Relaxed structures: amorphous Si85Y9Al6 oxynitride with 37% N

A learned potential made each cell by melting and quenching, and DFT then relaxed it at 0 K.

A cell of the glass, with its volume free (Al2N23O39Si33Y3), relaxed in r2SCAN+rVV10:
100
Lattice="11.0244 0 0 0 11.0244 0 0 0 11.0244" pbc="T T T"
Si 9.662 6.25 0.246
N 3.126 7.649 0.203
N 8.382 7.371 0.266
Si 5.932 9.574 0.349
O 5.889 2.438 0.416
O 1.096 9.557 0.353
Si 1.419 7.888 0.465
Si 1.945 10.936 0.588
Y 9.213 9.35 0.845
Si 6.93 6.792 0.878
O 0.948 1.17 0.976
Al 7.633 1.973 1.014
N 5.752 8.018 0.982
O 5.353 10.544 1.549
O 8.096 0.462 1.672
N 10.012 5.542 1.735
Si 4.197 7.521 1.692
Y 5.496 4.133 1.787
O 2.889 2.948 2.05
O 7.824 3.385 1.997
O 1.122 7.439 1.987
N 2.794 0.092 2.093
Si 1.942 1.571 2.255
N 4.527 6.042 2.395
N 7.216 6.052 2.364
Si 0.27 6.207 2.632
Al 8.573 4.845 2.743
Si 4.176 10.287 2.695
O 1.3 5.007 2.924
O 9.138 9.62 2.935
N 3.833 8.645 3.01
Si 8.578 0.081 3.176
Si 2.086 3.705 3.315
O 9.687 1.23 3.447
Si 5.935 6.291 3.476
N 1.158 2.27 3.616
O 6.095 4.644 3.933
O 10.799 6.864 4.019
O 4.708 10.958 4.075
O 7.357 0.29 4.239
O 5.457 2.31 4.443
O 3.206 4.078 4.374
Si 10.87 1.562 4.488
N 9.107 4.809 4.561
Si 4.23 7.94 4.641
Si 5.908 0.771 4.731
N 5.799 7.406 4.661
O 0.375 0.096 4.995
O 3.177 6.683 5.01
Si 5.979 3.684 5.21
Si 10.032 6.097 5.206
Si 3.472 5.197 5.522
N 10.166 2.429 5.782
O 7.378 3.121 5.8
Si 8.928 3.644 5.788
O 3.901 8.955 5.907
O 9.155 7.248 5.959
N 4.986 4.602 6.23
O 0.157 5.419 6.16
O 5.921 0.643 6.383
Si 0.313 10.49 6.484
O 1.478 9.423 6.728
O 9.859 9.807 6.742
N 2.619 4.699 6.92
Si 9.164 8.361 7.125
Si 3.029 9.36 7.197
O 3.981 2.421 7.29
O 9.075 4.246 7.319
Si 10.585 2.032 7.433
Si 1.006 4.747 7.371
O 0.559 0.728 7.473
Si 4.763 1.047 7.451
Si 4.043 4.026 7.541
N 7.643 8.818 7.802
N 3.709 10.813 7.825
O 0.475 3.303 7.937
O 9.245 1.474 8.135
N 7.245 5.989 8.303
Si 6.718 7.543 8.318
O 10.161 7.746 8.25
O 2.974 8.388 8.526
Y 7.782 0.017 8.611
O 1.002 5.828 8.578
Si 8.336 4.739 8.677
O 4.501 4.52 9.017
N 5.49 1.127 9.052
N 5.282 7.13 9.117
N 6.96 3.8 9.21
Si 10.739 6.556 9.164
Si 5.935 5.351 9.334
Si 4.143 10.995 9.484
N 9.566 5.386 9.734
Si 4.02 8.089 9.758
Si 6.453 2.356 9.892
N 4.8 9.602 10.092
O 7.847 1.564 10.312
O 2.846 0.397 10.354
N 0.053 7.223 10.701
O 7.381 9.929 10.705
O 6.189 5.517 11.009

A cell of the glass, with its volume free (Al2N22O38Si31Y4), relaxed in r2SCAN+rVV10:
97
Lattice="10.6809 0 0 0 10.6809 0 0 0 10.6809" pbc="T T T"
N 1.981 7.64 0.018
Si 6.84 9.494 0.142
Si 3.783 1.749 0.363
Si 6.791 1.766 0.381
O 3.033 3.179 0.372
O 7.263 0.234 0.736
N 8.579 5.606 0.726
Si 7.233 4.577 0.847
N 1.061 5.126 0.811
N 7.877 2.933 0.887
O 10.187 7.481 0.895
O 5.288 1.954 0.98
N 3.058 0.419 1.115
O 5.94 8.561 1.1
Si 0.999 8.002 1.341
Si 2.5 4.359 1.391
N 3.732 5.657 1.428
Al 10.123 5.243 1.805
N 0.768 9.606 1.908
O 9.081 0.868 2.235
Si 8.728 2.477 2.318
O 6.501 4.599 2.343
Si 2.106 0.062 2.447
N 10.05 3.506 2.61
Si 3.445 6.681 2.729
O 1.831 7.297 2.728
Si 6.134 8.206 2.67
Si 10.297 10.615 2.673
O 7.15 6.96 2.832
N 2.218 3.643 2.869
N 0.811 1.118 3.075
N 4.485 8.036 3.123
Si 0.789 2.873 3.307
O 9.787 6.433 3.349
O 6.98 9.463 3.312
O 7.608 2.547 3.523
Si 6.849 3.964 3.777
N 2.686 10.218 3.945
Si 8.261 6.456 3.969
O 9.662 9.637 3.977
O 3.647 5.824 4.171
Si 3.782 9.058 4.358
Si 8.061 9.333 4.533
O 5.432 3.764 4.642
N 7.863 4.978 4.706
Y 3.11 3.755 4.889
Y 0.584 7.836 4.931
O 5.533 1.367 5.047
O 1.076 2.871 4.97
N 7.953 7.713 5.148
O 2.929 7.905 5.271
O 5.039 9.52 5.282
Y 1.014 0.737 5.444
Si 3.691 6.5 5.727
N 7.643 10.438 5.725
Si 5.971 0.036 5.822
Si 5.787 2.727 5.94
Si 8.036 4.461 6.444
Si 6.88 7.183 6.448
O 1.298 9.41 6.434
O 10.551 6.725 6.451
N 5.126 6.968 6.466
O 9.954 0.924 6.612
N 7.195 3.061 6.643
N 2.832 5.354 6.552
O 4.338 2.78 6.795
O 2.681 0.76 7.043
Si 8.794 10.642 7.029
O 7.433 5.838 7.114
O 9.497 4.517 7.209
O 5.551 0.398 7.344
O 9.306 9.056 7.381
Si 2.299 9.854 7.601
N 6.699 8.328 7.711
Si 10.179 5.898 7.784
O 3.742 8.995 7.833
Si 3.341 2.026 7.901
Si 5.038 7.919 7.947
Si 2.31 4.843 8.049
O 2.247 3.198 8.102
Si 8.102 8.911 8.497
O 7.944 10.609 8.457
N 0.918 5.594 8.659
Si 5.63 0.734 8.889
O 9.325 6.748 8.947
O 1.76 10.019 9.066
N 4.047 1.358 9.303
O 6.633 1.848 9.448
O 4.761 7.335 9.449
O 3.113 5.348 9.48
O 5.659 9.972 9.731
Si 1.609 6.062 10.172
N 8.065 8.501 10.175
Y 3.356 9.345 10.266
Al 4.599 5.829 10.438
O 6.073 4.929 10.462
Si 8.956 7.019 10.541

A cell of the glass, with its volume free (Al3N22O38Si31Y3), relaxed in r2SCAN+rVV10:
97
Lattice="10.5474 0 0 0 10.5474 0 0 0 10.5474" pbc="T T T"
Si 4.178 3.918 0.048
O 5.702 8.647 0.007
Si 3.15 0.911 0.072
N 3.439 5.517 0.191
O 9.357 6.559 0.187
N 1.604 0.53 0.593
O 2.849 8.096 0.682
Si 6.329 7.273 0.757
O 10.304 8.88 0.854
O 9.918 2.024 0.966
Si 8.825 3.207 0.995
O 4.142 0.676 1.326
Si 9.285 7.712 1.345
Si 3.546 6.795 1.375
O 7.184 10.368 1.397
Si 0.833 1.698 1.507
N 4.467 3.346 1.606
O 7.654 7.734 1.623
N 7.494 2.408 1.79
O 1.695 3.126 1.796
O 5.125 6.893 1.779
O 9.538 4.416 1.926
Y 1.62 9.167 2.111
Si 5.946 2.947 2.348
Si 7.148 0.887 2.618
Si 3.111 3.254 2.669
O 2.674 6.791 2.801
N 10.007 7.169 2.856
Si 4.065 0.696 3.011
O 0.597 0.874 2.966
O 6.439 4.299 3.1
Si 9.997 5.435 3.097
N 5.635 1.451 3.204
N 3.443 9.76 3.497
N 2.948 1.884 3.622
N 3.526 4.469 3.769
O 0.908 5.211 3.813
O 7.85 0.249 3.935
Si 2.446 5.731 4.056
O 8.762 5.352 4.155
Si 1.358 1.542 4.287
O 1.161 8.634 4.291
Si 7.348 4.649 4.379
Si 10.252 7.894 4.431
O 0.226 2.714 4.757
Si 2.529 9.522 4.878
O 9.093 8.869 4.962
Si 4.504 4.808 5.15
N 6.138 5.565 5.186
N 1.746 0.379 5.441
N 7.83 3.329 5.419
Si 8.342 10.247 5.394
N 3.25 5.97 5.607
Si 9.421 2.578 5.742
O 10.423 6.823 5.666
N 9.387 0.871 5.993
O 5.018 3.479 6.026
O 3.151 8.577 6.011
Si 6.553 3.405 6.609
Si 6.487 6.308 6.685
O 7.986 6.951 6.749
Si 3.595 7.184 6.776
N 7.384 9.903 6.889
Si 2.327 0.887 6.987
Si 9.582 6.707 7.044
O 3.831 0.326 7.082
O 2.298 2.492 7.103
N 5.261 7.265 7.157
N 9.796 2.791 7.416
Si 10.129 1.086 7.582
O 6.754 2.132 7.572
O 6.785 4.789 7.605
N 1.009 0.346 8.022
Si 7.31 0.706 7.98
Y 4.778 9.334 8.149
N 9.8 5.449 8.174
N 10.016 7.948 8.208
Al 8.617 9.102 8.204
N 2.952 7.549 8.339
O 2.804 4.853 8.36
O 8.885 0.51 8.584
Al 2.138 3.284 8.606
Si 9.8 3.825 8.776
O 6.373 0.277 9.288
Si 2.666 6.157 9.289
Si 10.189 6.619 9.371
Y 1.474 9.157 9.43
O 0.657 3.49 9.489
Al 6.948 4.648 9.475
O 3.44 10.314 9.542
O 5.498 3.77 9.735
O 8.046 8.96 9.804
N 8.5 3.743 9.936
O 1.164 6.569 9.87
O 3.223 2.558 9.967
O 6.666 6.189 10.194
Si 6.869 9.786 10.501

A cell of the glass, with its volume free (Al2N23O39Si33Y3), relaxed in r2SCAN+rVV10:
100
Lattice="11.2272 0 0 0 11.2272 0 0 0 11.2272" pbc="T T T"
O 0.752 9.744 0.038
Si 8.627 2.657 0.095
O 1.83 3.438 0.56
Si 4.287 0.556 0.663
N 7.764 1.278 0.711
N 8.594 4.253 0.782
O 9.387 6.922 0.77
O 5.771 5.355 0.902
Si 8.85 8.435 0.96
Si 5.935 9.132 1.03
Si 0.249 10.082 1.522
N 5.259 10.537 1.525
N 3.853 1.837 1.672
O 7.414 8.949 1.764
Si 2.632 3.104 1.862
N 9.881 9.446 1.874
O 0.501 0.381 1.951
O 3.438 4.483 2.385
Si 8.221 4.637 2.409
Y 7.762 0.155 2.462
Si 6.093 5.684 2.487
O 7.643 6.214 2.467
Si 3.473 6.032 2.766
N 4.921 6.793 2.95
O 0.82 9.213 2.886
N 6.68 4.106 3.127
O 9.596 4.624 3.226
N 2.141 6.864 3.167
Si 3.515 1.459 3.308
O 9.003 1.639 3.328
N 1.969 2.397 3.274
Si 1.25 0.853 3.365
Si 10.511 8.751 3.377
O 10.216 7.213 3.585
N 2.752 11.216 3.629
Y 3.005 9.064 3.971
O 4.704 2.198 4.061
Si 10.132 5.73 4.259
Si 5.965 3.164 4.369
O 0.198 0.569 4.545
O 0.412 5.268 4.627
O 9.986 9.595 4.634
Si 1.668 6.254 4.666
Si 8.751 1.932 4.888
N 7.003 1.906 5.009
O 5.33 4.218 5.465
Si 10.45 10.922 5.469
O 9.491 3.178 5.592
O 9.191 5.742 5.571
O 1.415 7.639 5.573
O 9.148 0.587 5.745
N 3.053 5.861 5.66
N 3.531 9.025 6.109
O 3.051 3.168 6.302
Si 3.951 4.536 6.283
O 4.71 1.077 6.365
Si 6.341 1.106 6.405
Si 2.894 7.451 6.418
Si 9.501 4.492 6.6
O 1.982 0.779 6.708
O 11.164 10.444 6.824
O 6.8 10.803 6.773
Si 3.307 1.695 6.901
O 10.86 4.826 7.339
O 6.869 2.019 7.616
O 8.286 4.211 7.646
Si 1.113 11.067 7.746
O 4.261 4.922 7.827
Si 3.576 9.235 7.853
N 3.357 7.506 8.059
O 9.586 1.997 8.318
Si 6.507 10.209 8.279
Si 8.11 2.76 8.355
O 3.481 1.738 8.518
O 7.142 8.697 8.462
N 4.835 10.141 8.533
N 2.153 9.992 8.582
Si 3.424 6.005 8.823
Al 0.26 4.875 8.955
O 0.606 3.104 9.196
N 1.987 5.331 9.249
N 0.506 0.464 9.259
Al 4.116 0.335 9.422
Si 10.788 1.887 9.44
O 7.212 11.151 9.43
N 7.598 2.709 9.938
Y 2.693 3.354 9.892
Si 7.362 8.04 9.917
O 10.133 5.328 9.987
O 4.516 5.927 10.055
N 7.488 6.327 10.173
Si 1.619 10.643 10.152
Si 6.863 1.21 10.446
N 5.212 1.19 10.601
O 8.529 8.91 10.664
Si 5.864 6.296 10.839
O 10.127 2.133 10.909
N 2.996 11.222 10.885
Si 8.937 5.654 10.977
N 5.885 8.079 10.963

A cell of the glass, with its volume free (Al2N22O38Si31Y4), relaxed in r2SCAN+rVV10:
97
Lattice="10.6516 0 0 0 10.6516 0 0 0 10.6516" pbc="T T T"
O 1.317 7.43 0.232
N 0.16 10.438 0.2
N 7.571 1.229 0.342
Y 3.658 6.769 0.315
O 9.444 7.392 0.27
O 5.395 4.813 0.521
N 3.2 10.616 0.532
Si 4.052 3.837 0.696
Al 10.476 1.424 0.886
N 1.213 2.632 0.905
N 0.138 5.076 0.918
N 5.753 9.651 0.896
Si 0.048 6.779 1.088
Y 7.462 8.081 1.192
O 7.573 5.959 1.271
O 4.593 2.467 1.37
N 2.925 4.886 1.368
Si 4.173 9.705 1.615
Si 1.445 4.142 1.687
Si 6.596 4.801 1.68
Si 7.634 1.807 1.941
O 7.372 3.392 1.962
N 3.471 8.175 2.014
O 9.362 1.597 2.381
O 10.372 7.296 2.574
O 4.31 0.023 2.93
O 6.33 7.768 2.934
O 6.856 0.909 3.013
O 5.802 5.145 3.084
O 1.271 4.016 3.303
Si 2.924 7.729 3.568
Si 5.623 6.607 3.713
Si 5.512 0.459 3.869
Si 9.984 1.411 3.99
O 0.748 0.602 4.063
N 1.738 6.514 4.121
Si 0.097 7.045 4.163
O 4.162 6.936 4.252
O 2.484 9.133 4.281
Si 2.059 4.785 4.532
O 8.97 0.336 4.637
O 9.868 2.906 4.595
O 5.096 1.776 4.701
O 9.792 5.781 4.717
O 7.996 8.517 4.776
N 10.573 8.669 4.833
O 5.782 9.799 4.821
Si 1.219 9.865 4.947
N 3.353 4.005 5.206
O 6.289 6.782 5.299
Si 9.158 9.487 5.26
Si 10.076 4.31 5.441
Si 4.715 3.117 5.499
Si 6.541 8.535 5.492
O 6.025 4.123 5.611
O 0.999 4.503 5.864
Si 5.943 5.507 6.453
N 1.39 10.24 6.573
O 9.199 4.016 6.757
O 8.926 9.891 6.851
O 3.39 8.289 6.965
O 6.519 0.813 7.077
O 4.531 2.59 7.116
N 6.637 8.771 7.121
N 4.514 5.756 7.216
O 7.261 5.577 7.382
Si 2.741 9.716 7.387
O 3.965 0.076 7.467
Y 2.83 4.318 7.602
Si 7.512 10.313 7.692
Si 5.095 1.178 7.812
Si 8.3 4.526 8.004
Si 3.912 7.112 7.999
Y 10.53 10.335 8.393
O 8.673 0.985 8.509
N 10.42 7.867 8.549
Si 6.429 8.245 8.721
O 7.545 3.306 8.792
N 2.488 6.497 8.768
O 2.011 9.235 9.009
O 0.91 3.823 9.13
N 1.676 1.159 9.152
N 9.308 5.274 9.168
Si 1.303 7.621 9.18
N 4.938 7.698 9.227
Si 9.21 6.995 9.32
O 7.609 7.246 9.305
N 7.226 9.698 9.295
N 5.399 1.106 9.464
Si 8.197 2.067 9.621
Si 1.811 2.629 9.92
N 3.421 3.178 9.851
Si 10.309 4.294 10.12
Si 6.374 0.041 10.381
O 9.53 2.776 10.385
Si 1.773 10.58 10.358
Al 4.079 1.499 10.622

A cell of the glass, with its volume free (Al3N24O39Si33Y3), relaxed in r2SCAN+rVV10:
102
Lattice="10.7251 0 0 0 10.7251 0 0 0 10.7251" pbc="T T T"
O 7.61 0.153 0.228
O 10.243 3.345 0.457
Si 6.674 4.262 0.529
Si 7.027 9.343 0.642
N 7.163 2.651 0.748
Al 4.245 8.627 0.709
Si 3.699 3.498 0.821
O 0.41 9.237 0.795
N 5.02 4.575 0.868
N 2.112 4.227 1.034
Si 1.565 10.495 1.021
Si 1.633 8.053 1.088
Y 9.316 1.668 1.177
O 7.458 5.493 1.302
O 4.057 7.064 1.327
O 5.645 9.373 1.498
O 8.328 9.003 1.599
N 2.748 9.372 1.573
O 0.761 0.815 1.958
Si 4.686 5.782 1.983
O 4.013 2.514 2.109
N 1.443 6.859 2.259
Si 1.928 4.976 2.779
Si 7.413 5.839 2.916
O 10.115 2.649 3.066
N 3.592 5.164 3.175
N 5.8 6.223 3.241
Si 8.394 8.761 3.222
O 8.269 7.154 3.374
Al 0.971 1.74 3.474
O 1.916 3.311 3.49
O 7.979 4.424 3.477
Y 4.242 10.199 3.467
Si 3.447 2.586 3.644
O 2.753 1.109 3.768
O 9.83 9.24 3.752
O 5.652 0.974 3.865
Si 1.742 7.246 3.929
O 7.36 9.831 3.907
Si 8.928 3.236 4.014
O 8.069 1.865 4.205
N 1.202 5.617 4.319
Si 4.45 6.141 4.341
N 3.413 7.49 4.53
Si 7.043 0.642 4.552
O 0.34 0.64 4.757
N 1.392 8.696 4.824
Si 0.066 9.71 4.945
O 4.271 3.019 4.995
N 9.7 3.955 5.325
Si 0.029 5.306 5.467
N 3.999 10.007 5.626
O 10.081 6.763 5.689
Si 2.908 8.694 5.723
N 4.85 5.517 5.85
N 7.228 0.439 6.244
O 1.196 2.312 6.296
Si 4.503 3.927 6.32
O 8.229 8.539 6.39
N 7.674 6.031 6.458
O 10.408 10.044 6.483
Si 0.266 0.95 6.57
Si 8.896 7.08 6.798
Si 6.163 5.85 6.909
Si 9.704 3.531 6.953
Si 7.269 9.641 7.022
N 9.571 1.828 7.141
N 0.35 4.719 7.214
O 5.989 3.959 7.251
Si 4.23 9.966 7.306
O 3.382 3.724 7.415
Al 1.718 3.419 7.51
N 2.939 8.761 7.466
Si 8.108 1.087 7.609
N 5.781 9.237 7.672
O 1.112 0.553 7.97
O 8.567 4.027 7.968
O 1.998 6.502 8.14
O 3.971 0.611 8.224
O 5.647 6.599 8.243
N 9.861 7.213 8.27
O 8.286 10.288 8.257
Si 0.414 6.081 8.402
Si 7.107 3.596 8.463
N 7.129 1.919 8.775
Si 2.788 7.785 8.862
Si 5.772 8.071 8.972
O 1.189 2.876 9.256
Si 0.935 1.161 9.425
O 6.777 4.574 9.658
N 4.236 8.277 9.666
Y 9.458 8.971 9.673
Si 3.798 1.094 9.771
O 0.425 5.356 9.855
N 7.105 8.372 10.009
O 10.285 0.664 10.103
O 3.782 2.704 10.11
O 1.785 7.759 10.204
N 2.245 0.576 10.38
Si 6.685 1.435 10.422
O 5.207 0.689 10.485
Si 0.828 4.006 10.621
